Relaxed surfaces of YTaN2 (P63/mmc)

Miller indices refer to the conventional cell with roughly a = 3.2 Å, c = 10.9 Å. A slab's termination, or an adsorbate's site, needn't be the most stable one. Unless it was free, the lattice is the bulk crystal's, which may come from another functional.

A (10-10) slab (16 N, 8 Ta and 8 Y atoms), relaxed in r2SCAN:
32
Lattice="3.1715 0 0 0 11.07 0 0 0 27.2019" pbc="T T F"
Ta 1.586 8.302 7.987
N 0 6.983 8.56
N 0 9.622 8.56
Y 1.586 0.05 9.393
Y 1.586 5.485 9.393
N 0 1.446 10.419
N 0 4.089 10.419
Ta 0 8.302 10.462
Ta 1.586 2.767 11.301
N 1.586 6.986 11.29
N 1.586 9.619 11.29
Y 0 5.543 12.217
Y 0 11.061 12.217
N 1.586 1.479 13.121
N 1.586 4.056 13.121
Ta 1.586 8.302 13.18
Ta 0 2.767 14.022
N 0 7.014 14.081
N 0 9.591 14.081
Y 1.586 0.008 14.985
Y 1.586 5.527 14.985
N 0 1.451 15.912
N 0 4.084 15.912
Ta 0 8.302 15.901
Ta 1.586 2.767 16.74
N 1.586 6.981 16.783
N 1.586 9.624 16.783
Y 0 5.585 17.809
Y 0 11.02 17.809
N 1.586 1.448 18.642
N 1.586 4.087 18.642
Ta 0 2.767 19.215

A (0001) slab (8 N, 4 Ta and 4 Y atoms), relaxed in r2SCAN:
16
Lattice="3.1715 0 0 0 5.4932 0 0 0 26.37" pbc="T T F"
Y 0 0.075 7.899
N 1.586 4.598 9.117
N 0 1.794 9.224
Ta 1.586 0.953 10.449
Ta 0 3.615 10.376
N 0 1.852 11.741
N 1.586 4.561 11.686
Y 0 5.479 13.146
Y 1.586 2.761 13.224
N 1.586 0.895 14.629
N 0 3.679 14.684
Ta 0 1.794 15.921
Ta 1.586 4.624 15.994
N 1.586 0.952 17.146
N 0 3.642 17.253
Y 1.586 2.672 18.471

A (10-12) slab (20 N, 10 Ta and 10 Y atoms), relaxed in r2SCAN:
40
Lattice="3.1715 0 0 0 12.358 0 0 0 28.0915" pbc="T T F"
N 0 7.354 7.874
Y 1.586 8.658 8.774
N 1.586 4.303 8.869
Ta 0 5.801 8.937
Y 0 2.533 9.003
N 1.586 0.753 9.294
Ta 0 11.618 9.701
N 1.586 6.581 10.177
N 0 9.614 10.521
Ta 1.586 4.555 11.232
N 0 3.012 11.35
Y 1.586 1.334 11.584
Y 0 7.571 11.564
N 0 11.927 11.757
Ta 1.586 10.348 11.975
N 0 5.323 12.592
N 1.586 8.395 13.071
Ta 0 3.351 13.637
N 1.586 1.802 13.885
Y 0 0.075 14.046
Y 1.586 6.254 14.046
N 1.586 10.705 14.207
Ta 0 9.157 14.455
N 1.586 4.112 15.021
N 0 7.184 15.499
Ta 1.586 2.16 16.116
N 0 0.58 16.335
Y 0 4.937 16.528
Y 1.586 11.173 16.507
N 0 9.495 16.742
Ta 1.586 7.952 16.86
N 0 2.893 17.571
N 1.586 5.926 17.914
Ta 0 0.889 18.39
N 1.586 11.754 18.798
Y 0 9.974 19.089
Ta 0 6.706 19.155
N 1.586 8.204 19.223
Y 1.586 3.849 19.317
N 0 5.153 20.218

A (10-11) slab (32 N, 16 Ta and 16 Y atoms), relaxed in r2SCAN:
64
Lattice="3.1715 0 0 0 22.8112 0 0 0 25.9631" pbc="T T F"
Y 0 0.038 7.714
Ta 0 8.231 8.075
N 1.586 6.829 8.335
Ta 1.586 19.971 8.28
N 0 18.554 8.437
Y 0 5.191 8.833
N 1.586 9.388 8.9
Y 1.586 16.874 8.876
N 1.586 1.115 9.004
N 0 12.854 9.106
N 0 21.016 9.258
N 0 15.371 9.523
N 1.586 3.649 9.583
Y 0 10.823 9.873
Ta 1.586 13.704 10.008
Ta 0 2.183 10.168
Ta 1.586 7.734 10.487
Y 1.586 22.156 10.49
Ta 0 19.28 10.707
N 0 6.275 11.007
N 1.586 17.803 11.129
N 1.586 11.986 11.381
Y 1.586 4.688 11.634
N 0 8.831 11.582
Y 0 16.158 11.647
N 0 0.539 11.723
N 1.586 20.273 11.943
N 1.586 14.475 12.115
N 0 3.05 12.208
Y 1.586 10.102 12.737
Ta 0 13.005 12.66
Ta 1.586 1.606 12.841
Ta 0 7.154 13.122
Y 0 21.469 13.226
Ta 1.586 18.567 13.303
N 1.586 5.71 13.755
N 0 17.096 13.848
N 0 11.298 14.02
N 1.586 8.221 14.24
Y 0 4.071 14.329
Y 1.586 15.413 14.316
N 1.586 22.74 14.381
N 0 19.585 14.583
N 0 13.768 14.834
N 1.586 2.485 14.956
Ta 1.586 12.291 15.256
Ta 0 1.026 15.476
Y 0 9.415 15.473
Ta 1.586 6.577 15.795
Ta 0 17.868 15.955
Y 1.586 20.748 16.09
N 0 5.111 16.38
N 1.586 16.2 16.44
N 1.586 10.555 16.705
N 1.586 18.717 16.857
N 0 7.645 16.959
Y 1.586 3.569 17.13
Y 0 14.698 17.088
N 0 22.183 17.063
N 1.586 13.017 17.526
N 0 1.931 17.628
Ta 0 11.6 17.683
Ta 1.586 0.529 17.889
Y 1.586 8.722 18.249

A (20-21) slab (32 N, 16 Ta and 16 Y atoms), relaxed in r2SCAN with the first 27 atoms held:
64
Lattice="3.1715 0 0 1.5857 22.3096 0 0 0 27.7928" pbc="T T F"
Ta 3.171 18.774 11.739
Y 3.171 4.817 11.852
Ta 1.586 13.169 11.966
N 1.586 0.673 12.261
Y 3.171 10.309 12.534
N 1.586 17.377 12.488
N 1.586 3.242 12.579
N 1.586 19.946 12.806
Ta 1.586 7.45 13.101
Y 3.171 15.802 13.215
Ta 3.171 1.845 13.329
N 1.586 11.659 13.624
N 3.171 6.053 13.851
N 1.586 14.227 13.942
Y 3.171 21.295 13.896
N 3.171 8.622 14.169
Ta 1.586 18.436 14.464
Y 1.586 4.478 14.578
Ta 3.171 12.83 14.691
N 3.171 0.335 14.986
N 3.171 17.039 15.214
N 3.171 2.903 15.305
Y 1.586 9.971 15.259
N 3.171 19.608 15.532
Ta 3.171 7.112 15.827
Y 1.586 15.464 15.941
Ta 1.586 1.507 16.054
Ta 1.586 8.075 7.981
N 3.171 6.694 8.391
Y 3.171 22.028 8.363
N 3.171 9.317 8.708
Y 1.586 5.088 9.023
Ta 1.586 19.129 9.281
N 3.171 0.972 9.524
Y 1.586 10.698 9.73
N 3.171 17.719 9.664
N 3.171 3.592 9.89
N 3.171 20.316 10.093
Ta 3.171 7.776 10.43
Y 1.586 16.151 10.404
Ta 1.586 2.166 10.597
N 3.171 11.965 10.927
N 1.586 6.367 11.089
Y 1.586 21.641 11.144
N 3.171 14.595 11.245
N 1.586 8.988 11.416
N 3.171 11.275 16.376
N 1.586 5.708 16.534
N 3.171 13.881 16.704
N 1.586 8.302 16.86
Y 1.586 20.926 16.86
Ta 3.171 18.092 17.184
Y 3.171 4.209 17.377
Ta 1.586 12.471 17.363
N 1.586 0.074 17.773
N 1.586 16.514 17.925
N 1.586 19.048 17.949
N 1.586 2.66 18.081
Y 3.171 9.539 18.055
Ta 3.171 1.296 18.497
Y 3.171 15.126 18.787
N 1.586 10.907 19.086
N 1.586 13.509 19.424
Ta 3.171 12.132 19.818
